Relaxed structures from a DFT study of interstitial He at the I1 stacking fault on (0001) in AlN (P63mc)

They can include metastable forms and reference structures, such as a clean host or a free molecule. Learned potentials proposed many of the starting structures, and made any amorphous part.

A guest at one site (Al132HeN132), relaxed in r2SCAN:
265
Lattice="9.3213 -5.3817 0 0 10.7633 0 -1.5536 0.8969 27.4203" pbc="T T T"
N 4.659 -2.688 1.885
N 7.765 -2.69 1.885
N 3.104 0 1.889
N 6.215 -0.001 1.891
N 1.55 2.693 1.889
N 4.659 2.693 1.889
N 7.764 2.691 1.885
N -0.002 5.384 1.885
N 3.104 5.388 1.891
N 6.21 5.384 1.885
N 1.55 8.075 1.885
N -0.007 10.763 1.891
Al 6.212 -1.794 2.48
Al 1.548 0.897 2.478
Al 4.66 0.897 2.478
Al 7.767 0.898 2.48
Al -0.004 3.59 2.48
Al 3.104 3.592 2.478
Al 6.213 3.59 2.48
Al 1.55 6.282 2.48
Al 4.658 6.282 2.48
Al 7.763 6.28 2.48
Al -0.004 8.97 2.48
Al 3.104 8.969 2.48
N 7.764 -4.483 4.377
N 3.104 -1.793 4.377
N 6.211 -1.793 4.377
N 1.55 0.899 4.376
N 4.658 0.899 4.376
N 7.765 0.899 4.377
N -0.004 3.59 4.377
N 3.104 3.59 4.376
N 6.212 3.59 4.377
N 1.55 6.281 4.377
N 4.658 6.281 4.377
N -0.003 8.97 4.377
Al 4.658 -2.689 4.969
Al 7.765 -2.689 4.969
Al -0.003 0.002 4.968
Al 3.104 0.002 4.967
Al 6.211 0.002 4.968
Al 1.551 2.693 4.967
Al 4.658 2.693 4.967
Al 7.765 2.692 4.969
Al -0.003 5.384 4.969
Al 3.104 5.384 4.968
Al 6.211 5.384 4.969
Al 1.55 8.074 4.969
N 4.658 -2.689 6.867
N 7.765 -2.689 6.867
N -0.003 0.002 6.866
N 3.104 0.002 6.865
N 6.211 0.002 6.866
N 1.551 2.693 6.865
N 4.658 2.693 6.865
N 7.765 2.693 6.867
N -0.003 5.383 6.867
N 3.104 5.384 6.866
N 6.211 5.383 6.867
N 1.55 8.074 6.867
Al 7.765 -4.483 7.458
Al 3.104 -1.792 7.458
Al 6.211 -1.792 7.458
Al 1.55 0.899 7.457
Al 4.658 0.899 7.457
Al 7.765 0.899 7.458
Al -0.003 3.589 7.458
Al 3.104 3.59 7.457
Al 6.211 3.589 7.458
Al 1.551 6.28 7.458
Al 4.657 6.28 7.458
Al -0.003 8.971 7.458
N 7.765 -4.483 9.356
N 3.104 -1.792 9.356
N 6.211 -1.792 9.356
N 1.55 0.899 9.355
N 4.657 0.899 9.355
N 7.765 0.899 9.356
N -0.003 3.59 9.355
N 3.104 3.59 9.355
N 6.211 3.59 9.356
N 1.55 6.28 9.356
N 4.657 6.28 9.356
N -0.003 8.971 9.356
Al 4.658 -2.689 9.947
Al 7.765 -2.689 9.947
Al -0.003 0.002 9.947
Al 3.104 0.002 9.947
Al 6.211 0.002 9.947
Al 1.551 2.693 9.947
Al 4.657 2.693 9.947
Al 7.765 2.693 9.947
Al -0.003 5.383 9.947
Al 3.104 5.383 9.947
Al 6.211 5.384 9.947
Al 1.55 8.074 9.947
N 4.658 -2.689 11.845
N 7.765 -2.689 11.845
N -0.003 0.002 11.845
N 3.104 0.002 11.845
N 6.211 0.002 11.845
N 1.55 2.693 11.845
N 4.657 2.693 11.845
N 7.765 2.693 11.845
N -0.003 5.383 11.845
N 3.104 5.383 11.845
N 6.211 5.384 11.845
N 1.55 8.074 11.845
Al 7.765 -4.483 12.437
Al 3.104 -1.792 12.437
Al 6.211 -1.792 12.437
Al 1.55 0.899 12.437
Al 4.657 0.899 12.437
Al 7.765 0.899 12.437
Al -0.003 3.59 12.437
Al 3.104 3.59 12.437
Al 6.211 3.59 12.437
Al 1.55 6.28 12.437
Al 4.658 6.28 12.437
Al -0.003 8.971 12.437
N 7.765 -4.483 14.347
N 3.104 -1.792 14.347
N 6.211 -1.792 14.347
N 1.55 0.899 14.347
N 4.657 0.899 14.347
N 7.765 0.899 14.347
N -0.003 3.59 14.347
N 3.104 3.59 14.347
N 6.211 3.59 14.347
N 1.55 6.28 14.347
N 4.658 6.28 14.347
N -0.003 8.971 14.347
Al 6.211 -3.586 14.951
Al 1.55 -0.895 14.951
Al 4.658 -0.895 14.951
Al 7.765 -0.895 14.951
Al -0.003 1.796 14.951
Al 3.104 1.796 14.952
Al 6.211 1.796 14.951
Al 1.55 4.487 14.951
Al 4.657 4.486 14.951
Al 7.765 4.487 14.951
Al -0.003 7.177 14.951
Al 3.104 7.177 14.951
N 6.211 -3.586 16.848
N 1.55 -0.895 16.848
N 4.658 -0.895 16.848
N 7.765 -0.895 16.848
N -0.003 1.796 16.849
N 3.104 1.796 16.849
N 6.211 1.796 16.848
N 1.55 4.486 16.849
N 4.657 4.486 16.848
N 7.765 4.487 16.848
N -0.003 7.177 16.848
N 3.104 7.177 16.848
Al 7.765 -4.483 17.44
Al 3.104 -1.792 17.439
Al 6.211 -1.792 17.439
Al 1.55 0.899 17.441
Al 4.658 0.899 17.44
Al 7.765 0.899 17.439
Al -0.003 3.59 17.441
Al 3.104 3.59 17.441
Al 6.211 3.59 17.439
Al 1.55 6.28 17.44
Al 4.658 6.28 17.439
Al -0.003 8.971 17.439
N 7.765 -4.483 19.338
N 3.104 -1.792 19.336
N 6.211 -1.792 19.336
N 1.551 0.899 19.339
N 4.658 0.899 19.338
N 7.765 0.899 19.336
N -0.003 3.59 19.339
N 3.104 3.59 19.339
N 6.211 3.589 19.336
N 1.551 6.281 19.338
N 4.658 6.281 19.336
N -0.003 8.971 19.336
Al 6.21 -3.586 19.928
Al 1.551 -0.896 19.928
Al 4.658 -0.896 19.928
Al 7.764 -0.895 19.928
Al -0.003 1.796 19.931
Al 3.104 1.796 19.931
Al 6.212 1.796 19.928
Al 1.551 4.487 19.931
Al 4.659 4.487 19.928
Al 7.765 4.486 19.928
Al -0.004 7.178 19.928
Al 3.105 7.178 19.928
N 6.209 -3.586 21.826
N 4.658 -0.897 21.826
N 7.762 -0.894 21.824
N -0.005 1.795 21.83
N 3.106 1.795 21.83
N 6.213 1.796 21.826
N 1.551 4.488 21.83
N 4.661 4.488 21.824
N 7.764 4.485 21.826
N -0.004 7.179 21.826
N 3.106 7.179 21.826
N 1.551 9.865 21.824
Al 3.105 -1.792 22.42
Al 6.212 -1.793 22.42
Al 1.551 0.894 22.42
Al 4.662 0.896 22.413
Al 7.766 0.899 22.42
Al -0.007 3.592 22.42
Al 3.108 3.592 22.42
Al 6.211 3.589 22.42
Al 1.551 6.286 22.413
Al 4.657 6.28 22.42
Al 7.76 6.278 22.413
Al -0.003 8.972 22.42
N 3.107 -1.79 24.319
N 6.212 -1.795 24.319
N 1.551 0.888 24.312
N 4.675 0.889 24.312
N 7.768 0.9 24.319
N -0.012 3.595 24.312
N 3.114 3.595 24.312
N 6.211 3.586 24.319
N 1.551 6.3 24.312
N 4.655 6.281 24.319
N 7.748 6.27 24.312
N -0.005 8.973 24.319
Al 1.551 -0.896 24.911
Al 4.662 -0.9 24.914
Al 7.764 -0.895 24.911
Al -0.034 1.777 24.896
Al 3.136 1.777 24.896
Al 6.218 1.795 24.914
Al 1.551 4.523 24.896
Al 4.659 4.487 24.911
Al 7.761 4.481 24.914
Al -0.005 7.183 24.914
Al 3.107 7.183 24.914
Al 6.205 7.176 24.914
He 1.551 2.693 25.685
N 4.66 -0.898 26.813
N 7.761 -0.893 26.813
N -0.023 1.784 26.821
N 3.124 1.784 26.821
N 6.215 1.794 26.813
N 1.551 4.51 26.821
N 4.662 4.489 26.813
N 7.762 4.484 26.813
N -0.004 7.181 26.813
N 3.105 7.181 26.813
N 6.208 7.176 26.813
N 1.551 9.864 26.813
Al 3.106 -1.791 27.406
Al 6.211 -1.794 27.406
Al 1.551 0.887 27.415
Al 4.666 0.894 27.413
Al 7.767 0.9 27.406
Al -0.013 3.595 27.415
Al 3.114 3.595 27.415
Al 6.211 3.587 27.406
Al 1.551 6.29 27.413
Al 4.656 6.281 27.406
Al 7.756 6.275 27.413
Al -0.005 8.972 27.406
